Relaxed point defects in HfZr3 (P63/mmc)

Each is one defect in a periodic cell, named by the atoms that it adds and removes. Nearby atoms may have rearranged, and its site needn't be the most stable one. Unless it was free, the lattice is the bulk crystal's, which may come from another functional.

One Hf vacancy (Hf11Zr36), relaxed in r2SCAN:
47
Lattice="0 0 10.2496 9.7058 5.6037 0 -9.7058 5.6037 0" pbc="T T T"
Zr -1.654 0.962 1.281
Zr 1.654 0.962 1.281
Hf -6.471 3.736 1.281
Zr -3.229 3.69 1.281
Zr 3.229 3.69 1.281
Hf 6.471 3.736 1.281
Zr -4.856 6.539 1.281
Zr 4.856 6.539 1.281
Zr -1.575 6.555 1.281
Zr 1.575 6.555 1.281
Zr 0 9.336 1.281
Hf -3.233 1.869 3.849
Zr 0 1.892 3.826
Hf 3.233 1.869 3.849
Zr -8.079 4.685 3.841
Zr -4.844 4.654 3.841
Zr -1.597 4.658 3.826
Zr 1.597 4.658 3.826
Zr 4.844 4.654 3.841
Zr 8.079 4.685 3.841
Zr -3.217 7.471 3.841
Hf 0 7.469 3.849
Zr 3.217 7.471 3.841
Zr -1.601 0.952 6.406
Zr 1.601 0.952 6.406
Hf -6.471 3.736 6.406
Zr -3.211 3.741 6.406
Hf 0 3.736 6.406
Zr 3.211 3.741 6.406
Hf 6.471 3.736 6.406
Zr -4.871 6.548 6.406
Zr -1.61 6.514 6.406
Zr 1.61 6.514 6.406
Zr 4.871 6.548 6.406
Zr 0 9.318 6.406
Hf -3.233 1.869 8.963
Zr 0 1.892 8.986
Hf 3.233 1.869 8.963
Zr -8.079 4.685 8.971
Zr -4.844 4.654 8.971
Zr -1.597 4.658 8.986
Zr 1.597 4.658 8.986
Zr 4.844 4.654 8.971
Zr 8.079 4.685 8.971
Zr -3.217 7.471 8.971
Hf 0 7.469 8.963
Zr 3.217 7.471 8.971

One Zr vacancy (Hf12Zr35), relaxed in r2SCAN:
47
Lattice="0 0 10.2496 9.7058 5.6037 0 -9.7058 5.6037 0" pbc="T T T"
Zr -1.617 0.937 1.281
Hf -6.426 3.722 1.281
Zr -3.187 3.716 1.281
Hf 0.058 3.72 1.281
Hf 3.261 3.675 1.281
Zr -8.035 6.526 1.281
Zr -1.533 6.547 1.281
Zr 1.667 6.513 1.281
Zr 4.937 6.536 1.281
Zr -4.844 6.571 1.281
Zr 0.045 9.278 1.281
Zr 0.028 1.85 3.839
Zr 1.679 4.636 3.837
Zr 4.915 4.635 3.807
Zr -4.814 4.673 3.836
Zr -1.56 4.666 3.841
Hf -6.42 7.468 3.841
Zr -3.185 7.477 3.83
Hf 0.046 7.457 3.849
Zr 3.3 7.459 3.841
Zr -1.593 10.246 3.825
Zr 1.657 10.245 3.844
Hf -3.191 1.844 3.852
Hf -6.42 3.721 6.406
Zr -3.191 3.7 6.406
Hf 0.049 3.72 6.406
Zr 3.31 3.728 6.406
Zr -8.021 6.539 6.406
Zr -4.793 6.538 6.406
Zr -1.585 6.538 6.406
Zr 1.646 6.534 6.406
Zr 4.904 6.493 6.406
Zr 8.131 6.5 6.406
Hf -3.193 9.328 6.406
Zr 0.022 9.329 6.406
Hf -3.191 1.844 8.96
Zr 0.028 1.85 8.973
Zr 1.679 4.636 8.974
Zr 4.915 4.635 9.005
Zr -4.814 4.673 8.976
Zr -1.56 4.666 8.971
Hf -6.42 7.468 8.97
Zr -3.185 7.477 8.982
Hf 0.046 7.457 8.963
Zr 3.3 7.459 8.97
Zr -1.593 10.246 8.986
Zr 1.657 10.245 8.968
